Relaxed surfaces of CaSrLa2Te2Sb2 (I4/mmm)

Miller indices refer to the conventional cell with roughly a = 6.5 Å, c = 13.2 Å. A slab's termination, or an adsorbate's site, needn't be the most stable one. Unless it was free, the lattice is the bulk crystal's, which may come from another functional.

A (001) slab (2 Ca, 4 La, 4 Sb, 2 Sr and 4 Te atoms), relaxed in r2SCAN with the first 8 atoms held:
16
Lattice="6.5494 0 0 0 6.5494 0 0 0 25.5778" pbc="T T F"
Sr 0 0 11.182
Te 3.275 0 11.182
Te 0 3.275 11.182
Ca 3.275 3.275 11.182
Sb 3.275 3.275 14.396
Sb 0 0 14.543
La 3.275 0 14.47
La 0 3.275 14.47
Sb 0 0 7.78
Sb 3.275 3.275 7.946
La 3.275 0 7.982
La 0 3.275 7.982
Ca 0 0 17.613
Sr 3.275 3.275 17.688
Te 3.275 0 17.814
Te 0 3.275 17.814

A (100) slab (4 Ca, 8 La, 8 Sb, 4 Sr and 8 Te atoms), relaxed in r2SCAN:
32
Lattice="6.5494 0 0 0 13.1526 0 0 0 25.4641" pbc="T T F"
Te 3.275 0 7.674
Te 3.275 6.576 7.704
Sb 0 3.208 7.843
Sr 0 6.576 7.813
Sb 0 9.945 7.843
Ca 0 0 8.007
La 3.275 3.264 7.952
La 3.275 9.888 7.952
Sr 3.275 0 11.049
Ca 3.275 6.576 11.015
La 0 3.297 11.075
Sb 3.275 3.356 11.099
Te 0 6.576 11.101
Sb 3.275 9.797 11.099
La 0 9.856 11.075
Te 0 0 11.194
Te 3.275 6.576 14.27
Ca 0 0 14.449
Te 3.275 0 14.363
Sb 0 3.22 14.366
La 3.275 3.279 14.389
Sr 0 6.576 14.415
Sb 0 9.932 14.366
La 3.275 9.873 14.389
La 0 3.312 17.512
Ca 3.275 6.576 17.457
La 0 9.841 17.512
Sb 3.275 3.368 17.621
Sb 3.275 9.784 17.621
Sr 3.275 0 17.651
Te 0 0 17.76
Te 0 6.576 17.79

A (301) slab (10 Ca, 20 La, 20 Sb, 10 Sr and 20 Te atoms), relaxed in r2SCAN:
80
Lattice="6.5494 0 0 0 39.9976 0 0 0 26.4083" pbc="T T F"
Te 3.275 6.74 7.671
Sr 0 6.892 7.791
Sb 3.275 29.964 8.33
Sb 0 9.984 8.509
La 0 30.047 8.464
La 3.275 9.818 8.601
Te 3.275 13.073 8.831
Te 0 33.116 8.863
Ca 0 13.055 9.096
Ca 3.275 33.007 9.163
Sb 0 16.181 9.476
Sb 3.275 36.162 9.488
La 3.275 16.2 9.586
La 0 36.235 9.601
Te 3.275 19.464 9.91
Te 0 39.464 9.912
Sr 0 19.455 9.965
Sr 3.275 39.444 9.981
Sb 3.275 2.72 10.475
Sb 0 22.731 10.493
La 0 2.631 10.624
La 3.275 22.666 10.61
Ca 3.275 5.917 10.83
Te 0 5.913 10.907
Te 3.275 25.876 10.898
Ca 0 25.807 11.121
La 3.275 29.113 11.417
Sb 0 29.067 11.46
Sb 3.275 9.112 11.685
La 0 9.205 11.651
Te 0 12.444 12.195
Sr 3.275 12.435 12.177
Sr 0 32.394 12.176
Te 3.275 32.384 12.283
La 0 15.712 12.698
Sb 3.275 15.758 12.703
Sb 0 35.74 12.703
La 3.275 35.658 12.712
Te 0 18.926 13.204
Ca 3.275 18.926 13.204
Ca 0 38.925 13.204
Te 3.275 38.925 13.204
Sb 0 2.113 13.705
La 3.275 2.195 13.697
La 0 22.141 13.711
Sb 3.275 22.094 13.706
Te 3.275 5.468 14.125
Sr 0 5.459 14.233
Te 0 25.409 14.213
Sr 3.275 25.418 14.231
Sb 3.275 28.741 14.724
La 0 28.648 14.758
Sb 0 8.785 14.949
La 3.275 8.739 14.992
Ca 0 12.046 15.287
Te 3.275 11.977 15.51
Te 0 31.94 15.501
Ca 3.275 31.935 15.578
La 3.275 15.187 15.799
La 0 35.222 15.784
Sb 0 15.122 15.915
Sb 3.275 35.132 15.933
Sr 0 18.398 16.444
Sr 3.275 38.406 16.427
Te 3.275 18.389 16.499
Te 0 38.386 16.496
La 0 1.618 16.807
La 3.275 21.652 16.822
Sb 3.275 1.691 16.92
Sb 0 21.671 16.932
Ca 3.275 4.846 17.245
Ca 0 24.798 17.312
Te 0 4.736 17.546
Te 3.275 24.78 17.578
La 3.275 28.035 17.807
La 0 7.806 17.944
Sb 0 27.869 17.899
Sb 3.275 7.889 18.078
Sr 0 30.961 18.617
Te 3.275 31.113 18.738

A (301) slab (5 Ca, 10 La, 10 Sb, 5 Sr and 10 Te atoms), relaxed in r2SCAN with the first 16 atoms held:
40
Lattice="6.5494 0 0 -3.2747 19.9988 0 0 0 25.8699" pbc="T T F"
Sb 3.275 9.123 11.038
La 0 9.195 11.05
Te 0 12.439 11.589
Sr 3.275 12.439 11.589
La 0 15.683 12.127
Sb 3.275 15.755 12.139
Te 0 18.926 12.666
Ca 3.275 18.926 12.666
Sb 0 2.099 13.192
La 3.275 2.171 13.204
Sr 0 5.415 13.743
Te 3.275 5.415 13.743
Sb 0 8.731 14.293
La 3.275 8.659 14.281
Ca 0 11.903 14.819
Te 3.275 11.903 14.819
Sb 0 9.927 7.9
La 3.275 10.036 8.006
Te 3.275 13.136 8.255
Ca 0 13.034 8.507
Sb 0 16.196 8.904
La 3.275 16.276 9.03
Sr 0 19.491 9.441
Te 3.275 19.509 9.377
Sb 3.275 2.773 9.989
La 0 2.731 10.106
Te 0 5.931 10.435
Ca 3.275 5.859 10.653
La 3.275 15.222 15.209
Sb 0 15.098 15.331
Sr 0 18.385 15.892
Te 3.275 18.378 15.962
La 0 1.661 16.312
Sb 3.275 1.666 16.424
Ca 3.275 4.809 16.839
Te 0 4.785 17.094
Sb 3.275 7.891 17.443
La 0 8.066 17.369
Sr 3.275 11.031 17.99
Te 0 11.19 18.091

A (105) slab (10 Ca, 20 La, 20 Sb, 10 Sr and 20 Te atoms), relaxed in r2SCAN:
80
Lattice="6.5494 0 0 0 35.2895 0 0 0 27.8449" pbc="T T F"
Te 3.275 35.162 7.636
Ca 0 34.973 8.012
Sb 0 7.069 8.258
Sb 3.275 24.649 8.302
La 3.275 7.052 8.526
La 0 24.632 8.567
Te 3.275 14.503 9.001
Te 0 32.072 8.98
Sr 3.275 32.242 9.076
Sr 0 14.554 9.179
Sb 3.275 4.232 9.711
La 0 4.327 9.782
Sb 0 21.823 9.794
La 3.275 21.879 9.838
Te 0 11.61 10.276
Te 3.275 29.239 10.256
Ca 3.275 11.758 10.485
Ca 0 29.318 10.498
La 3.275 1.144 10.611
Sb 0 1.16 10.698
Sb 3.275 18.851 10.883
La 0 18.963 11.168
Sr 0 8.532 11.287
Te 3.275 8.586 11.333
Sr 3.275 26.159 11.294
Te 0 26.198 11.362
La 3.275 15.829 11.997
La 0 33.439 12.061
Sb 3.275 33.492 12.147
Sb 0 15.875 12.174
Te 0 5.531 12.72
Ca 3.275 5.502 12.669
Ca 0 23.133 12.763
Te 3.275 23.167 12.776
La 0 12.781 13.328
La 3.275 30.429 13.283
Sb 3.275 12.826 13.4
Sb 0 30.453 13.373
Te 3.275 2.403 13.748
Sr 0 2.435 13.826
Sr 3.275 20.112 14.019
Te 0 20.144 14.097
Sb 0 9.721 14.445
La 3.275 9.766 14.517
Sb 3.275 27.383 14.472
La 0 27.407 14.561
Te 3.275 17.016 15.125
Te 0 34.67 15.069
Ca 3.275 34.704 15.082
Ca 0 17.044 15.176
Sb 3.275 6.672 15.671
Sb 0 24.344 15.697
La 0 6.718 15.848
La 3.275 24.397 15.784
Te 0 13.96 16.512
Te 3.275 31.638 16.483
Sr 3.275 14.014 16.558
Sr 0 31.677 16.551
La 3.275 3.583 16.677
Sb 0 3.696 16.962
Sb 3.275 21.387 17.147
La 0 21.402 17.234
Ca 3.275 28.518 17.347
Ca 0 10.789 17.36
Te 3.275 10.937 17.569
Te 0 28.597 17.589
La 0 0.668 18.007
Sb 3.275 0.724 18.051
La 3.275 18.22 18.063
Sb 0 18.315 18.134
Sr 3.275 7.992 18.666
Te 0 8.043 18.844
Sr 0 25.594 18.769
Te 3.275 25.764 18.865
La 0 15.494 19.319
La 3.275 33.204 19.277
Sb 0 33.187 19.543
Sb 3.275 15.478 19.587
Ca 3.275 22.864 19.833
Te 0 22.674 20.209

A (105) slab (10 Ca, 20 La, 20 Sb, 10 Sr and 20 Te atoms), relaxed in r2SCAN:
80
Lattice="6.5494 0 0 0 35.2895 0 0 0 27.8449" pbc="T T F"
Te 3.275 2.195 7.687
Sr 0 2.259 7.856
Sb 0 9.636 8.413
Sb 3.275 27.216 8.458
La 3.275 9.537 8.572
La 0 27.115 8.612
Te 3.275 17.08 8.937
Te 0 34.593 8.967
Ca 3.275 34.701 9.187
Ca 0 16.876 9.306
Sb 3.275 6.644 9.565
Sb 0 24.222 9.64
La 0 6.806 9.812
La 3.275 24.354 9.844
Te 3.275 31.683 10.22
Te 0 13.993 10.255
Sr 3.275 14.177 10.366
Sr 0 31.732 10.392
La 3.275 3.597 10.63
Sb 0 3.677 10.798
Sb 3.275 21.375 11.022
La 0 21.419 11.138
Ca 0 10.967 11.343
Ca 3.275 28.626 11.336
Te 3.275 11.023 11.383
Te 0 28.622 11.408
La 3.275 18.292 11.946
La 0 0.605 12.033
Sb 0 18.279 12.038
Sb 3.275 0.612 12.053
Sr 3.275 7.962 12.687
Te 0 7.967 12.752
Sr 0 25.59 12.76
Te 3.275 25.603 12.791
La 0 15.219 13.319
La 3.275 32.866 13.269
Sb 0 32.939 13.449
Sb 3.275 15.314 13.458
Ca 0 4.88 13.832
Te 3.275 4.861 13.76
Ca 3.275 22.569 14.012
Te 0 22.588 14.085
Sb 0 12.135 14.387
Sb 3.275 29.799 14.396
La 3.275 12.23 14.526
La 0 29.872 14.576
Te 0 1.846 15.054
Sr 3.275 1.859 15.085
Te 3.275 19.482 15.092
Sr 0 19.487 15.158
Sb 3.275 9.17 15.807
Sb 0 26.836 15.792
La 3.275 26.844 15.812
La 0 9.157 15.899
Te 3.275 34.116 16.437
Te 0 16.426 16.462
Ca 3.275 16.481 16.502
Ca 0 34.113 16.509
La 3.275 6.03 16.707
Sb 0 6.074 16.823
Sb 3.275 23.771 17.047
La 0 23.852 17.215
Sr 0 13.272 17.479
Sr 3.275 31.006 17.453
Te 3.275 13.456 17.59
Te 0 31.055 17.625
La 0 3.095 18.001
La 3.275 20.643 18.033
Sb 3.275 3.227 18.205
Sb 0 20.805 18.28
Ca 3.275 10.573 18.539
Ca 0 28.037 18.658
Te 0 10.369 18.908
Te 3.275 28.145 18.878
La 3.275 0.334 19.233
La 0 17.911 19.273
Sb 0 0.233 19.387
Sb 3.275 17.812 19.432
Sr 3.275 25.19 19.989
Te 0 25.254 20.158
